Relaxed structures: SrZr0.25Ti0.75O3/Sr0.5Ca0.5Hf0.25Ti0.75O3 on CaZrO3(001)

Each layer is strained to the substrate's lattice, and an alloy is one ordered cell. In a superlattice, the layers' middles were held while the interfaces relaxed.

Bulk SrZr0.25Ti0.75O3, strained in its (001) plane, started from a⁻a⁻c⁻ tilts (SrZr0.25Ti0.75O3), relaxed in r2SCAN:
{"group": "P-1", "cell": {"a": 5.671, "b": 5.671, "c": 7.877, "alpha": 90.03, "beta": 90.16, "gamma": 90.0}, "sites": [["O", "2i", 0.0009, 0.9628, 0.2595], ["O", "2i", 0.2247, 0.2911, 0.018], ["O", "2i", 0.2479, 0.7473, 0.5163], ["O", "2i", 0.2527, 0.2476, 0.4827], ["O", "2i", 0.291, 0.7751, 0.9825], ["O", "2i", 0.4963, 0.4662, 0.7474], ["Sr", "2i", 0.0063, 0.4988, 0.7416], ["Sr", "2i", 0.4956, 0.9987, 0.2585], ["Ti", "1b", 0, 0, 0.5], ["Ti", "1e", 0.5, 0.5, 0], ["Ti", "1h", 0.5, 0.5, 0.5], ["Zr", "1a", 0, 0, 0]]}

A superlattice of the two layers (6 Ca, 3 Hf, 72 O, 18 Sr, 18 Ti and 3 Zr atoms), relaxed in r2SCAN:
120
Lattice="5.671 0 0 0 5.671 0 0.0134 -0.025 46.8002" pbc="T T T"
Hf 0.016 5.654 -0.002
O 1.656 4.402 0.063
O 4.454 4.015 0.289
O 2.64 2.593 1.933
Sr 2.939 5.618 1.923
O 0.086 0.436 1.991
Ca 0.161 2.77 1.982
O 4.463 4.143 3.508
O 1.547 4.439 3.68
Ti 0.01 5.493 3.813
Ti 2.795 2.701 3.878
O 4.092 1.348 4.009
O 1.295 1.657 4.177
Sr 2.734 0 5.741
Ca 5.455 2.785 5.747
O 5.596 5.297 5.708
O 3.054 3.179 5.772
O 1.25 1.672 7.371
O 4.029 1.29 7.533
Hf 5.67 0.017 7.71
Ti 2.834 2.852 7.71
O 1.639 4.414 7.886
O 4.419 4.032 8.049
Sr 2.923 0.004 9.682
O 0.066 0.444 9.706
O 2.643 2.545 9.652
Ca 0.167 2.867 9.712
O 4.364 4.165 11.253
O 1.5 4.356 11.385
Ti 5.669 0.025 11.565
Ti 2.834 2.861 11.565
O 4.167 1.365 11.745
O 1.303 1.556 11.877
Sr 2.744 0.046 13.447
Ca 5.5 2.854 13.417
O 5.601 5.277 13.424
O 3.024 3.176 13.477
O 1.244 1.696 15.086
O 4.03 1.308 15.248
Hf 0.005 0.017 15.427
Ti 2.828 2.85 15.428
O 1.648 4.442 15.585
O 4.428 4.047 15.765
O 0.055 0.479 17.425
O 2.623 2.572 17.363
Ca 0.16 2.819 17.395
Sr 2.955 5.649 17.38
O 4.46 4.163 18.954
O 1.542 4.459 19.107
Ti 0.01 5.522 19.244
Ti 2.777 2.712 19.324
O 4.075 1.367 19.462
O 1.277 1.671 19.62
O 5.596 5.333 21.142
Sr 2.737 0.014 21.201
Ca 5.426 2.817 21.175
O 3.026 3.177 21.21
O 1.223 1.734 22.867
O 4.013 1.327 23.049
Zr 5.654 0.026 23.159
Ti 2.798 2.891 23.17
O 1.667 4.472 23.302
O 4.384 4.067 23.419
O 2.666 2.662 25.143
Sr 2.914 0.031 25.195
O 0.07 0.237 25.21
Sr 0.08 2.866 25.201
O 4.19 4.258 26.917
Ti 0.142 0.055 27.115
O 4.244 1.482 27.091
Ti 2.98 2.852 27.098
O 1.364 4.283 27.114
O 1.407 1.403 27.306
Sr 2.89 0.037 29.024
Sr 0.047 2.913 29.023
O 5.448 5.592 28.998
O 2.988 2.908 29.06
O 1.279 1.668 30.901
O 1.654 4.415 30.913
Zr 5.674 0.019 31.047
Ti 2.839 2.854 31.047
O 4.023 1.293 31.182
O 4.398 4.04 31.194
O 2.647 2.858 33.037
O 0.216 0.031 33.091
Sr 0.013 2.822 33.084
Sr 2.834 5.649 33.082
O 4.244 4.272 34.849
O 4.272 1.441 34.856
Ti 5.677 0.008 34.986
Ti 2.841 2.843 34.986
O 1.438 1.414 35.123
O 1.41 4.246 35.115
Sr 2.848 0.037 36.89
O 5.466 -0.016 36.88
O 3.035 2.828 36.934
Sr 5.669 2.865 36.887
O 1.286 1.646 38.753
O 1.661 4.392 38.833
Zr 5.669 -0.011 38.93
Ti 2.833 2.813 38.928
O 4.027 1.262 39.023
O 4.407 4.019 39.085
O 2.7 2.745 40.908
Sr 2.794 5.639 40.941
O 0.23 0.127 40.973
Sr 5.641 2.769 40.951
O 4.284 4.277 42.654
O 4.312 1.398 42.861
Ti 2.705 2.825 42.873
O 1.444 4.21 42.863
Ti 5.542 5.629 42.854
O 1.487 1.433 43.061
Sr 2.774 -0.023 44.769
Sr 5.593 2.812 44.769
O 3.021 3.025 44.812
O 5.605 5.46 44.761
O 1.319 1.609 46.534
O 4.052 1.245 46.666
Ti 2.857 2.769 46.782
